Relaxed crystal structures

ZrHg3 (Pm-3m), relaxed in r2SCAN+rVV10:
{"group": "Pm-3m", "cell": {"a": 4.381}, "sites": [["Zr", "1a", 0, 0, 0], ["Hg", "3c", 0, 0.5, 0.5]]}

HgPb3 (Pm-3m), relaxed in r2SCAN+rVV10:
{"group": "Pm-3m", "cell": {"a": 4.857}, "sites": [["Hg", "1a", 0, 0, 0], ["Pb", "3c", 0, 0.5, 0.5]]}

Ti3Hg (Pm-3m), relaxed in r2SCAN+rVV10:
{"group": "Pm-3m", "cell": {"a": 4.145}, "sites": [["Hg", "1a", 0, 0, 0], ["Ti", "3c", 0, 0.5, 0.5]]}

Ti2Nb2Hg (I4/mmm), relaxed in r2SCAN+rVV10:
{"group": "I4/mmm", "cell": {"a": 3.295, "c": 16.3}, "sites": [["Hg", "2a", 0, 0, 0], ["Ti", "4e", 0, 0, 0.394], ["Nb", "4e", 0, 0, 0.2017]]}

ZrHg (P4/mmm), relaxed in LDA:
{"group": "P4/mmm", "cell": {"a": 3.073, "c": 4.214}, "sites": [["Zr", "1a", 0, 0, 0], ["Hg", "1d", 0.5, 0.5, 0.5]]}

Nb4Hg (I4/mmm), relaxed in r2SCAN+rVV10:
{"group": "I4/mmm", "cell": {"a": 3.412, "c": 15.697}, "sites": [["Hg", "2a", 0, 0, 0], ["Nb", "4e", 0, 0, 0.3978], ["Nb", "4e", 0, 0, 0.2002]]}

HgGa3 (Pm-3m), relaxed in r2SCAN+rVV10:
{"group": "Pm-3m", "cell": {"a": 4.252}, "sites": [["Hg", "1a", 0, 0, 0], ["Ga", "3c", 0, 0.5, 0.5]]}

HgSn2 (I4/mmm), relaxed in r2SCAN+rVV10:
{"group": "I4/mmm", "cell": {"a": 3.101, "c": 16.442}, "sites": [["Hg", "2a", 0, 0, 0], ["Sn", "4e", 0, 0, 0.3312]]}

TiNb3Hg (I4mm), relaxed in r2SCAN+rVV10:
{"group": "I4mm", "cell": {"a": 3.348, "c": 16.098}, "sites": [["Hg", "2a", 0, 0, 0], ["Ti", "2a", 0, 0, 0.5997], ["Nb", "2a", 0, 0, 0.1993], ["Nb", "2a", 0, 0, 0.7962], ["Nb", "2a", 0, 0, 0.3905]]}

Ti2Mo2Hg (I4/mmm), relaxed in LDA:
{"group": "I4/mmm", "cell": {"a": 3.121, "c": 16.466}, "sites": [["Hg", "2a", 0, 0, 0], ["Ti", "4e", 0, 0, 0.3898], ["Mo", "4e", 0, 0, 0.2049]]}

Zr2NbMoHg (I4mm), relaxed in r2SCAN+rVV10:
{"group": "I4mm", "cell": {"a": 3.316, "c": 17.829}, "sites": [["Hg", "2a", 0, 0, 0], ["Zr", "2a", 0, 0, 0.6106], ["Nb", "2a", 0, 0, 0.215], ["Mo", "2a", 0, 0, 0.7977], ["Zr", "2a", 0, 0, 0.3908]]}

HgPb2 (I4/mmm), relaxed in LDA:
{"group": "I4/mmm", "cell": {"a": 3.494, "c": 13.03}, "sites": [["Hg", "2a", 0, 0, 0], ["Pb", "4e", 0, 0, 0.3431]]}

TiNb2MoHg (I4mm), relaxed in r2SCAN+rVV10:
{"group": "I4mm", "cell": {"a": 3.24, "c": 16.712}, "sites": [["Hg", "2a", 0, 0, 0], ["Ti", "2a", 0, 0, 0.6029], ["Mo", "2a", 0, 0, 0.193], ["Nb", "2a", 0, 0, 0.7845], ["Nb", "2a", 0, 0, 0.3874]]}

Nb4Hg (I4/mmm), relaxed in optB86b-vdW:
{"group": "I4/mmm", "cell": {"a": 3.407, "c": 15.742}, "sites": [["Hg", "2a", 0, 0, 0], ["Nb", "4e", 0, 0, 0.3972], ["Nb", "4e", 0, 0, 0.2003]]}
